Relaxed structures: I213 Hg3S2Cl2(100) on Fd-3m Ge(100)

1 cell of Hg3S2Cl2(100) on 5 of Ge(100), with [001] along [01-3]; the film is strained by −0.3% and −0.3% in the plane and +0.5% along its normal. The learned potential PET-MAD placed the film on the substrate, for up to three pairs of terminations. DFT then relaxed up to 6 Å on each side of the interface, with the rest of the substrate held and the rest of the film rigid, and the same atoms of each slab alone.

The interface (20 Cl, 80 Ge, 10 H, 30 Hg and 20 S atoms), relaxed in r2SCAN+rVV10:
160
Lattice="4.0008 8.0016 0 -8.0016 4.0008 0 0 0 60.48" pbc="T T F"
H -2.807 2.016 7.744
H -1.188 2.007 7.749
H -6.807 6.016 7.744
H -5.189 6.008 7.749
H -2.807 6.016 7.744
H -1.188 6.008 7.749
H 1.194 6.016 7.744
H 2.812 6.008 7.749
H -2.807 10.017 7.744
H -1.188 10.009 7.749
Ge -3.996 2.009 8.689
Ge 0.005 2.009 8.689
Ge -3.996 6.01 8.689
Ge 0.005 6.01 8.689
Ge -3.996 10.011 8.689
Ge 0.003 0.008 10.066
Ge -3.997 4.009 10.066
Ge 0.003 4.009 10.066
Ge -3.997 8.01 10.066
Ge 0.003 8.01 10.066
Ge -5.998 4.005 11.475
Ge -1.997 4.005 11.475
Ge 2.004 4.005 11.475
Ge -1.997 8.006 11.475
Ge 2.004 8.006 11.475
Ge -1.999 2.005 12.896
Ge -6 6.005 12.896
Ge -1.999 6.005 12.896
Ge 2.001 6.005 12.896
Ge -2 10.006 12.896
Ge -4.001 2 14.313
Ge 0 2 14.313
Ge -4.001 6.001 14.313
Ge 0 6.001 14.313
Ge -4.001 10.002 14.313
Ge 0 0 15.727
Ge -4.001 4.001 15.727
Ge 0 4.001 15.727
Ge -4.001 8.002 15.727
Ge 0 8.002 15.727
Ge -6.001 4.001 17.142
Ge -2 4.001 17.142
Ge 2 4.001 17.142
Ge -2 8.002 17.142
Ge 2 8.002 17.142
Ge -2 2 18.556
Ge -6.001 6.001 18.556
Ge -2 6.001 18.556
Ge 2 6.001 18.556
Ge -2 10.002 18.556
Ge -4.001 2 19.971
Ge 0 2 19.971
Ge -4.001 6.001 19.971
Ge 0 6.001 19.971
Ge -4.001 10.002 19.971
Ge 0 0 21.385
Ge -4.001 4.001 21.385
Ge 0 4.001 21.385
Ge -4.001 8.002 21.385
Ge 0 8.002 21.385
Ge -6.001 4.001 22.8
Ge -2 4.001 22.8
Ge 2 4.001 22.8
Ge -2 8.002 22.8
Ge 2 8.002 22.8
Ge -2 2 24.214
Ge -6.001 6.001 24.214
Ge -2 6.001 24.214
Ge 2 6.001 24.214
Ge -2 10.002 24.214
Ge 0.001 1.932 25.629
Ge -4.001 2.079 25.615
Ge -0.006 5.923 25.602
Ge -4.001 6.056 25.634
Ge -3.992 10.022 25.668
Ge -0.005 7.995 26.86
Ge -0.012 3.901 27.042
Ge -4.031 4.095 27.081
Ge -4.038 8.035 27.102
Ge -7.958 3.993 27.156
Ge -1.919 7.992 28.375
Ge 1.906 8.031 28.379
Ge -2.005 4.003 28.504
Ge -6.052 7.876 28.518
Ge -5.967 4.193 28.642
Ge 1.259 5.993 29.554
Ge -1.261 10.013 29.585
Ge -2.733 1.972 29.713
Ge -1.264 6.03 29.699
Ge -5.335 6.139 30.164
Cl 0.718 2.303 31.546
Cl 2.02 6.224 31.676
Cl -2.034 9.536 31.657
Hg -2.495 1.603 32.155
Hg -1.498 6.01 32.167
Cl -3.864 4.393 32.574
Hg -5.904 5.603 33.997
S -4.745 7.722 34.325
S -3.135 11.536 34.375
Hg 1.225 4.988 34.499
Hg -1.072 10.262 34.548
S -0.993 5.855 34.623
S 1.183 9.391 34.627
Hg -1.962 3.649 34.925
Cl 0.24 2.706 36.586
Cl -4.06 4.574 36.599
Hg -4.516 7.444 36.734
Hg -7.362 3.839 36.754
Cl 2.114 6.449 36.851
Cl -1.984 8.778 36.858
Hg 0.07 7.628 38.499
S -2.7 1.689 38.834
S -1.157 5.562 38.832
Hg -4.702 3.055 38.981
Hg 0.846 4.197 38.978
S -6.989 3.848 39.134
S -4.866 7.413 39.134
Hg -3.931 9.633 39.467
Cl 1.936 6.573 41.129
Cl -1.793 8.686 41.126
Hg -2.494 1.412 41.239
Hg -1.357 5.846 41.238
Cl 0.026 2.77 41.344
Cl -3.881 4.485 41.346
Hg -5.932 5.627 43.007
S -4.7 7.69 43.341
S -3.157 11.563 43.34
Hg 1.299 5.055 43.488
Hg -1.154 10.198 43.486
S -0.988 5.848 43.641
S 1.136 9.413 43.642
Hg -1.931 3.632 43.974
Cl 0.207 2.685 45.634
Cl -4.065 4.573 45.637
Hg -7.359 3.845 45.746
Hg -4.495 7.413 45.747
Cl 2.12 6.485 45.854
Cl -1.975 8.771 45.852
Hg 0.07 7.628 47.514
S -2.7 1.689 47.849
S -1.157 5.562 47.847
Hg -4.702 3.055 47.996
Hg 0.846 4.197 47.994
S -6.989 3.848 48.149
S -4.866 7.413 48.149
Hg -3.93 9.633 48.488
Hg -2.49 1.309 50.232
Hg -1.367 5.937 50.231
Cl 1.903 6.567 50.166
Cl -1.756 8.683 50.155
Cl -0.055 2.807 50.447
Cl -3.802 4.451 50.44
Hg 1.304 4.891 52.485
Hg -5.929 5.627 52.524
Hg -1.16 10.364 52.473
S -7.126 3.601 52.617
Hg -1.924 3.624 52.63
S -0.947 5.807 52.657
S -4.736 7.651 52.657
S 1.09 9.447 52.66

The strained slab of I213 Hg3S2Cl2(100) alone (20 Cl, 30 Hg and 20 S atoms), relaxed in r2SCAN+rVV10:
70
Lattice="4.0008 8.0016 0 -8.0016 4.0008 0 0 0 34.56" pbc="T T F"
Cl -1.926 8.74 6.871
Cl 1.425 6.547 7.095
Cl -0.162 2.509 7.31
Cl -3.534 4.821 7.598
Hg 2.361 8.659 7.692
Hg -1.77 6.831 8.221
Hg -5.775 5.628 8.997
S -7.078 3.599 9.32
S -4.737 7.797 9.366
Hg -1.105 10.21 9.378
Hg 1.222 5.024 9.637
S 1.056 9.349 9.871
Hg -2.021 3.543 10.007
S -0.996 5.718 10.188
Cl -4.181 4.641 11.646
Cl 0.303 2.654 11.66
Hg -7.295 3.867 11.752
Hg -4.494 7.467 11.775
Cl 2.198 6.527 11.904
Cl -2.007 8.817 11.867
Hg 0.079 7.656 13.535
S -2.691 1.718 13.87
S -1.147 5.59 13.868
Hg -4.693 3.083 14.017
Hg 0.856 4.226 14.014
S -6.98 3.876 14.17
S -4.856 7.441 14.17
Hg -3.922 9.661 14.503
Cl 1.945 6.602 16.165
Cl -1.784 8.714 16.162
Hg -2.485 1.44 16.276
Hg -1.348 5.874 16.274
Cl 0.035 2.798 16.38
Cl -3.872 4.513 16.382
Hg -5.922 5.656 18.043
S -7.149 3.59 18.376
S -4.691 7.719 18.377
Hg 1.309 5.083 18.524
Hg -1.144 10.227 18.522
S -2.856 1.44 18.678
S -0.979 5.877 18.677
Hg -1.921 3.66 19.01
Cl 0.217 2.713 20.67
Cl -4.056 4.601 20.673
Hg -7.349 3.874 20.782
Hg -4.485 7.442 20.783
Cl 2.13 6.514 20.89
Cl -1.965 8.799 20.888
Hg 0.079 7.656 22.55
S -2.691 1.718 22.885
S -1.147 5.59 22.883
Hg -4.693 3.083 23.032
Hg 0.856 4.226 23.03
S -6.98 3.876 23.185
S -4.856 7.441 23.185
Hg -3.921 9.661 23.524
Cl 1.913 6.595 25.202
Cl -1.746 8.711 25.191
Hg -2.481 1.337 25.268
Hg -1.357 5.965 25.267
Cl -0.045 2.835 25.483
Cl -3.793 4.479 25.476
Hg 1.313 4.92 27.521
Hg -1.15 10.392 27.509
Hg -5.92 5.655 27.56
S -2.901 1.474 27.696
S -7.116 3.629 27.653
Hg -1.914 3.652 27.666
S -0.937 5.835 27.693
S -4.726 7.68 27.693

The interface (20 Cl, 80 Ge, 10 H, 30 Hg and 20 S atoms), relaxed in r2SCAN+rVV10:
160
Lattice="4.0008 8.0016 0 -8.0016 4.0008 0 0 0 60.48" pbc="T T F"
H -2.807 2.016 7.684
H -1.188 2.007 7.689
H -6.807 6.016 7.684
H -5.189 6.008 7.689
H -2.807 6.016 7.684
H -1.188 6.008 7.689
H 1.194 6.016 7.684
H 2.812 6.008 7.689
H -2.807 10.017 7.684
H -1.188 10.009 7.689
Ge -3.996 2.009 8.628
Ge 0.005 2.009 8.628
Ge -3.996 6.01 8.628
Ge 0.005 6.01 8.628
Ge -3.996 10.011 8.628
Ge 0.003 0.008 10.005
Ge -3.997 4.009 10.005
Ge 0.003 4.009 10.005
Ge -3.997 8.01 10.005
Ge 0.003 8.01 10.005
Ge -5.998 4.005 11.415
Ge -1.997 4.005 11.415
Ge 2.004 4.005 11.415
Ge -1.997 8.006 11.415
Ge 2.004 8.006 11.415
Ge -1.999 2.005 12.836
Ge -6 6.005 12.836
Ge -1.999 6.005 12.836
Ge 2.001 6.005 12.836
Ge -2 10.006 12.836
Ge -4.001 2 14.252
Ge 0 2 14.252
Ge -4.001 6.001 14.252
Ge 0 6.001 14.252
Ge -4.001 10.002 14.252
Ge 0 0 15.667
Ge -4.001 4.001 15.667
Ge 0 4.001 15.667
Ge -4.001 8.002 15.667
Ge 0 8.002 15.667
Ge -6.001 4.001 17.081
Ge -2 4.001 17.081
Ge 2 4.001 17.081
Ge -2 8.002 17.081
Ge 2 8.002 17.081
Ge -2 2 18.496
Ge -6.001 6.001 18.496
Ge -2 6.001 18.496
Ge 2 6.001 18.496
Ge -2 10.002 18.496
Ge -4.001 2 19.91
Ge 0 2 19.91
Ge -4.001 6.001 19.91
Ge 0 6.001 19.91
Ge -4.001 10.002 19.91
Ge 0 0 21.325
Ge -4.001 4.001 21.325
Ge 0 4.001 21.325
Ge -4.001 8.002 21.325
Ge 0 8.002 21.325
Ge -6.001 4.001 22.739
Ge -2 4.001 22.739
Ge 2 4.001 22.739
Ge -2 8.002 22.739
Ge 2 8.002 22.739
Ge -2 2 24.154
Ge -6.001 6.001 24.154
Ge -2 6.001 24.154
Ge 2 6.001 24.154
Ge -2 10.002 24.154
Ge -0.012 2.062 25.544
Ge -3.985 2.005 25.578
Ge -4.002 5.913 25.569
Ge -0.015 6.036 25.594
Ge -3.991 9.962 25.559
Ge 0.004 0.033 26.866
Ge -3.982 7.906 26.94
Ge -0.125 4.041 27.018
Ge -0.036 8.049 27.031
Ge -3.968 3.941 27.082
Ge 1.959 3.993 28.271
Ge 2.068 7.971 28.345
Ge -6.066 3.913 28.352
Ge -2.04 7.89 28.476
Ge -2.033 4.138 28.66
Ge 2.647 5.935 29.585
Ge -5.966 5.988 29.627
Ge -2.848 9.94 29.582
Ge -1.79 1.928 29.808
Ge -0.907 6.109 29.905
S 0.218 1.859 31.046
Hg -4.085 6.301 31.229
S 2.122 6.041 31.794
S -1.866 7.119 31.932
Hg 0.991 9.427 31.941
Hg -2.686 10.09 32.043
S -4.439 3.72 32.079
Hg 0.815 4.063 32.097
Cl -1.019 3.99 34.064
Cl -5.101 6.729 34.077
Hg -1.725 6.735 34.301
Cl 0.801 8.482 34.3
Hg -4.387 3.833 34.378
Cl -3.005 10.051 34.526
Hg 2.896 7.284 36.145
S 0.149 1.322 36.404
S 1.691 5.224 36.419
Hg -1.841 2.696 36.548
Hg -4.294 7.84 36.546
S -4.128 3.489 36.702
S -2.005 7.054 36.702
Hg -1.07 9.275 37.034
Cl 1.068 8.328 38.694
Cl -3.205 10.216 38.697
Hg 0.367 1.054 38.807
Hg 1.504 5.487 38.806
Cl -1.02 4.127 38.914
Cl -5.115 6.412 38.912
Hg -3.071 5.269 40.575
S -4.297 3.203 40.907
S -1.839 7.332 40.909
Hg -2.294 1.839 41.054
Hg -3.841 8.697 41.056
S -0.004 1.053 41.21
S 1.873 5.49 41.209
Hg 0.93 3.273 41.542
Cl -1.204 4.215 43.205
Cl -4.934 6.327 43.202
Hg -4.498 3.487 43.314
Hg -1.633 7.055 43.315
Cl 0.887 8.413 43.419
Cl -3.021 10.128 43.422
Hg 2.931 7.269 45.082
S 0.161 1.331 45.417
S 1.704 5.204 45.415
Hg -1.841 2.696 45.564
Hg -4.294 7.84 45.561
S -4.128 3.489 45.717
S -2.005 7.054 45.717
Hg -1.07 9.275 46.05
Cl 1.068 8.328 47.709
Cl -3.205 10.216 47.712
Hg 0.345 1.07 47.836
Hg 1.506 5.505 47.813
Cl -0.931 4.04 47.945
Cl -5.194 6.431 47.918
S -1.974 7.209 49.449
Hg -3.108 5.094 49.577
S -4.307 3.051 49.772
Hg -3.864 8.581 49.959
Hg -2.322 1.826 50.217
S 1.931 5.484 50.218
S -0.024 1.087 50.263
Hg 0.82 3.352 50.627
Hg -0.614 7.253 51.419
Hg -5.665 3.67 51.944
Cl -1.147 4.631 52.042
Cl -5.121 5.97 52.354
Cl -2.791 9.645 52.515
Cl 1.031 8.286 52.737

The strained slab of I213 Hg3S2Cl2(100) alone (20 Cl, 30 Hg and 20 S atoms), relaxed in r2SCAN+rVV10:
70
Lattice="4.0008 8.0016 0 -8.0016 4.0008 0 0 0 34.56" pbc="T T F"
S 0.006 1.063 6.939
S -4.239 3.153 6.858
Hg -3.089 5.246 6.888
S -1.942 7.341 6.859
Hg -2.153 1.921 7.048
S 1.81 5.418 6.952
Hg 0.909 3.24 7.054
Hg -4.031 8.567 7.054
Cl -1.3 4.254 9.1
Cl -4.884 6.234 9.101
Hg -4.594 3.396 9.284
Hg -1.579 7.095 9.283
Cl 0.85 8.417 9.378
Cl -3.024 10.075 9.379
Hg 2.914 7.243 11.034
S 0.134 1.31 11.37
S 1.694 5.175 11.369
Hg -1.86 2.67 11.515
Hg -4.314 7.813 11.513
S -4.148 3.463 11.668
S -2.024 7.028 11.669
Hg -1.09 9.248 12.001
Cl 1.048 8.301 13.661
Cl -3.224 10.189 13.664
Hg 0.347 1.027 13.774
Hg 1.484 5.461 13.773
Cl -1.04 4.1 13.881
Cl -5.134 6.386 13.879
Hg -3.09 5.242 15.541
S -4.316 3.176 15.874
S -1.859 7.305 15.876
Hg -2.313 1.812 16.02
Hg -3.861 8.671 16.023
S -0.024 1.026 16.176
S 1.854 5.463 16.176
Hg 0.911 3.247 16.509
Cl -1.224 4.188 18.171
Cl -4.953 6.301 18.169
Hg -4.517 3.46 18.281
Hg -1.653 7.028 18.282
Cl 0.867 8.386 18.386
Cl -3.04 10.101 18.388
Hg 2.911 7.243 20.049
S 0.142 1.304 20.383
S 1.685 5.177 20.382
Hg -1.86 2.67 20.53
Hg -4.314 7.813 20.528
S -4.148 3.463 20.683
S -2.024 7.028 20.684
Hg -1.09 9.248 21.016
Cl 1.048 8.301 22.676
Cl -3.224 10.189 22.679
Hg 0.326 1.043 22.803
Hg 1.486 5.478 22.78
Cl -0.95 4.013 22.911
Cl -5.213 6.404 22.885
S -1.994 7.182 24.416
Hg -3.127 5.067 24.544
S -4.326 3.024 24.739
Hg -3.883 8.554 24.925
S -0.043 1.06 25.23
Hg -2.341 1.8 25.183
S 1.912 5.457 25.185
Hg 0.801 3.325 25.593
Hg -0.633 7.226 26.386
Hg -5.684 3.644 26.911
Cl -1.166 4.605 27.009
Cl -5.14 5.943 27.32
Cl -2.81 9.619 27.482
Cl 1.012 8.26 27.703
